Relaxed structures from a DFT study of the aqueous equilibrium [Ru(H2O)6]³⁺ + C6H8N3O2⁻ ⇌ [Ru(C6H8N3O2)(H2O)3]²⁺ + 3 H2O; ligand, in any protonation state: L-histidinate

They can include metastable forms and fragments. Learned potentials proposed many of the starting structures.

A dissolved species (6 C, 14 H, 3 N, 5 O and 1 Ru atoms, charge +2, doublet), relaxed in B3LYP-D4 in a continuum of water:
29
pbc="F F F"
Ru 0.004 -0.582 1.059
N 1.847 -0.353 0.156
C 1.932 1.081 -0.229
C 1.23 1.3 -1.575
C -0.212 0.883 -1.614
C -1.158 1.166 -2.564
N -2.311 0.518 -2.175
C -2.085 -0.127 -1.027
N -0.814 0.07 -0.657
C 1.287 1.917 0.883
O 0.362 1.301 1.582
O 1.589 3.088 1.07
H 1.999 -0.951 -0.663
H 2.597 -0.584 0.817
H 2.981 1.388 -0.332
H 1.315 2.36 -1.85
H 1.796 0.733 -2.333
H -1.105 1.762 -3.471
H -2.823 -0.714 -0.487
O -1.857 -0.653 2.134
O -0.31 -2.578 0.536
O 0.854 -1.238 2.869
H -3.201 0.528 -2.674
H -2.329 0.197 2.156
H -2.505 -1.299 1.804
H -1.207 -2.939 0.652
H -0.003 -2.861 -0.342
H 1.784 -1.521 2.897
H 0.344 -1.89 3.379

A dissolved species (6 C, 16 H, 3 N, 6 O and 1 Ru atoms, charge +2, doublet), relaxed in B3LYP-D4 in a continuum of water:
32
pbc="F F F"
Ru -0.868 0.564 -0.716
N -1.439 -0.631 0.908
C -0.427 -1.229 1.817
C 0.678 -1.92 1
C 1.569 -0.965 0.279
C 2.938 -0.914 0.221
N 3.251 0.163 -0.582
C 2.118 0.747 -0.992
N 1.075 0.084 -0.485
C 0.172 -0.273 2.858
O 0.742 -0.763 3.824
O 0.084 1.028 2.724
H -2.123 -0.106 1.467
H -1.974 -1.417 0.521
H -0.934 -2.002 2.412
H 0.184 -2.602 0.287
H 1.285 -2.54 1.671
H 3.698 -1.544 0.673
H 2.07 1.628 -1.626
O -1.04 -1.046 -2.07
O -2.915 0.971 -1.093
O -0.347 1.875 -2.339
O -0.76 2.011 0.574
H -3.088 1.766 -1.626
H -0.158 1.419 -3.177
H -1.14 -0.814 -3.009
H -0.305 2.8 0.236
H 4.19 0.475 -0.826
H -3.524 1.015 -0.336
H -0.287 1.427 1.838
H -1.033 2.531 -2.55
H -1.695 -1.74 -1.882

A dissolved species (6 C, 14 H, 3 N, 5 O and 1 Ru atoms, charge +2, doublet), relaxed in B3LYP-D4 in a continuum of water:
29
pbc="F F F"
Ru -0.718 0.089 -0.924
N -0.479 -1.792 -0.106
C -0.649 -1.621 1.361
C 0.675 -1.166 1.987
C 1.233 0.112 1.431
C 2.233 0.9 1.938
N 2.41 1.933 1.043
C 1.545 1.791 0.034
N 0.813 0.689 0.235
C -1.765 -0.595 1.597
O -1.936 0.28 0.633
O -2.418 -0.576 2.632
H 0.424 -2.234 -0.31
H -1.194 -2.431 -0.47
H -0.944 -2.571 1.826
H 0.539 -1.067 3.073
H 1.402 -1.981 1.835
H 2.825 0.808 2.844
H 1.457 2.472 -0.809
O -1.161 2.051 -1.687
O -2.342 -0.527 -2.109
O 0.562 -0.134 -2.557
H -0.46 2.455 -2.227
H 0.3 0.281 -3.397
H -2.462 -0.064 -2.956
H 3.085 2.692 1.131
H -2.488 -1.473 -2.279
H 0.882 -1.028 -2.767
H -1.368 2.708 -1.001

A dissolved species with 12 outer waters (6 C, 38 H, 3 N, 17 O and 1 Ru atoms, charge +2, doublet), relaxed in B3LYP-D4 in a continuum of water:
65
pbc="F F F"
Ru 0.328 -0.19 0.172
N 0.849 -1.705 1.479
C 0.34 -1.296 2.813
C 1.314 -0.318 3.484
C 1.634 0.923 2.699
C 2.273 2.061 3.124
N 2.409 2.877 2.02
C 1.867 2.262 0.966
N 1.383 1.071 1.339
C -1.043 -0.673 2.614
O -1.208 -0.047 1.484
O -1.92 -0.744 3.475
H 1.854 -1.895 1.529
H 0.393 -2.593 1.213
H 0.233 -2.173 3.465
H 0.913 -0.039 4.469
H 2.246 -0.876 3.673
H 2.644 2.345 4.104
H 1.82 2.678 -0.036
O -0.417 1.386 -1.076
O -0.754 -1.528 -0.984
O 1.915 -0.402 -1.125
H 0.132 1.534 -1.882
H 1.717 -0.039 -2.031
H -0.954 -1.277 -1.924
H 2.855 3.816 2.004
H -1.58 -1.911 -0.578
H 2.248 -1.349 -1.2
H -0.618 2.249 -0.615
O -2.961 0.947 -2.105
H -3.244 1.746 -2.574
H -2.059 1.155 -1.764
O 2.752 -2.873 -1.113
H 3.374 -3.128 -1.81
H 2.007 -3.529 -1.167
O 0.719 -4.674 -1.17
H 0.141 -4.512 -0.385
H 0.145 -4.534 -1.938
O -1.306 -0.769 -3.508
H -2.079 -0.209 -3.267
H -1.628 -1.428 -4.141
O 2.239 1.888 -5.473
H 3.195 1.718 -5.483
H 2.164 2.855 -5.525
O 3.631 5.411 2.028
H 4.351 5.502 1.384
H 3.025 6.14 1.821
O -2.899 -2.609 0.181
H -3.435 -2.041 0.798
H -3.536 -3.051 -0.401
O 0.978 0.808 -3.29
H 0.234 0.257 -3.615
H 1.431 1.199 -4.075
O -1.345 3.415 0.352
H -2.171 2.909 0.535
H -1.632 4.212 -0.119
O -4.284 -1.034 1.919
H -4.297 -0.164 1.473
H -3.58 -0.921 2.594
O -0.779 -4.1 1.055
H -0.97 -4.759 1.738
H -1.637 -3.661 0.842
O -3.369 1.482 0.723
H -3.436 1.27 -0.23
H -2.611 0.936 1.034
